Relaxed surfaces of NiCoNa2O4 (P2/c)

Miller indices refer to the conventional cell with roughly a = 5.5 Å, b = 5.7 Å, c = 5.1 Å, beta = 109.2°. A slab's termination, or an adsorbate's site, needn't be the most stable one. Unless it was free, the lattice is the bulk crystal's, which may come from another functional.

A (121) slab (12 Co, 24 Na, 12 Ni and 48 O atoms), relaxed in r2SCAN:
96
Lattice="8.5407 0 0 0.3497 8.5336 0 0 0 25.6349" pbc="T T F"
Na 2.196 1.132 7.418
O 4.557 1.368 7.405
Na 8.673 3.263 7.398
O 2.505 3.487 7.442
Na 6.641 5.399 7.418
O 0.462 5.635 7.405
Na 4.578 7.53 7.398
O 6.95 7.754 7.442
Ni 4.399 3.25 7.644
Ni 8.844 7.517 7.644
Co 6.427 1.111 7.691
Co 2.331 5.378 7.691
O 8.393 0.92 7.788
O 6.331 3.086 7.757
O 4.297 5.187 7.788
O 2.235 7.353 7.757
O 6.429 1.228 9.553
O 4.539 3.339 9.647
O 2.333 5.495 9.553
O 0.443 7.605 9.647
Na 4.207 0.99 9.667
Ni 8.489 1.005 9.698
Na 2.158 3.118 9.692
Co 6.445 3.139 9.697
Ni 4.393 5.272 9.698
Na 8.652 5.257 9.667
Co 2.349 7.406 9.697
Na 6.604 7.385 9.692
O 8.37 2.948 9.8
O 4.274 7.215 9.8
O 2.006 0.795 9.881
O 6.452 5.062 9.881
O 8.536 1.09 11.589
O 6.561 3.123 11.607
O 4.44 5.356 11.589
O 2.466 7.389 11.607
Ni 2 0.854 11.771
Na 6.234 0.874 11.778
Na 4.2 2.983 11.819
Co 8.462 3.015 11.767
Na 2.139 5.141 11.778
Ni 6.445 5.121 11.771
Na 8.645 7.249 11.819
Co 4.366 7.282 11.767
O 3.972 0.658 11.942
O 8.418 4.924 11.942
O 1.85 2.884 11.97
O 6.295 7.151 11.97
O 2.052 0.86 13.665
O 8.47 3.087 13.693
O 6.497 5.127 13.665
O 4.374 7.354 13.693
Na 8.242 0.762 13.816
Na 4.147 5.029 13.816
Co 3.98 0.73 13.868
Ni 1.902 2.891 13.864
Na 6.208 2.871 13.857
Co 8.426 4.997 13.868
Na 2.113 7.138 13.857
Ni 6.347 7.158 13.864
O 5.881 0.622 14.028
O 3.907 2.655 14.046
O 1.786 4.889 14.028
O 8.352 6.922 14.046
O 4.073 0.797 15.835
O 1.895 2.95 15.754
O 8.518 5.064 15.835
O 6.34 7.217 15.754
Na 1.743 0.627 15.943
Co 5.997 0.606 15.938
Ni 3.954 2.74 15.937
Co 1.902 4.873 15.938
Na 6.188 4.894 15.943
Ni 8.399 7.007 15.937
O 7.904 0.406 15.987
Na 8.235 2.755 15.968
O 3.808 4.673 15.987
Na 4.14 7.021 15.968
O 6.013 2.517 16.082
O 1.918 6.783 16.082
O 4.05 2.825 17.847
O 8.495 7.092 17.847
O 6.112 0.659 17.878
Co 6.016 2.634 17.944
O 2.016 4.925 17.878
Co 1.92 6.901 17.944
Ni 8.043 0.495 17.991
Ni 3.948 4.762 17.991
O 1.397 0.258 18.193
Na 3.769 0.482 18.237
O 7.885 2.377 18.23
Na 1.705 2.613 18.217
O 5.842 4.525 18.193
Na 8.214 4.749 18.237
O 3.789 6.644 18.23
Na 6.151 6.879 18.217
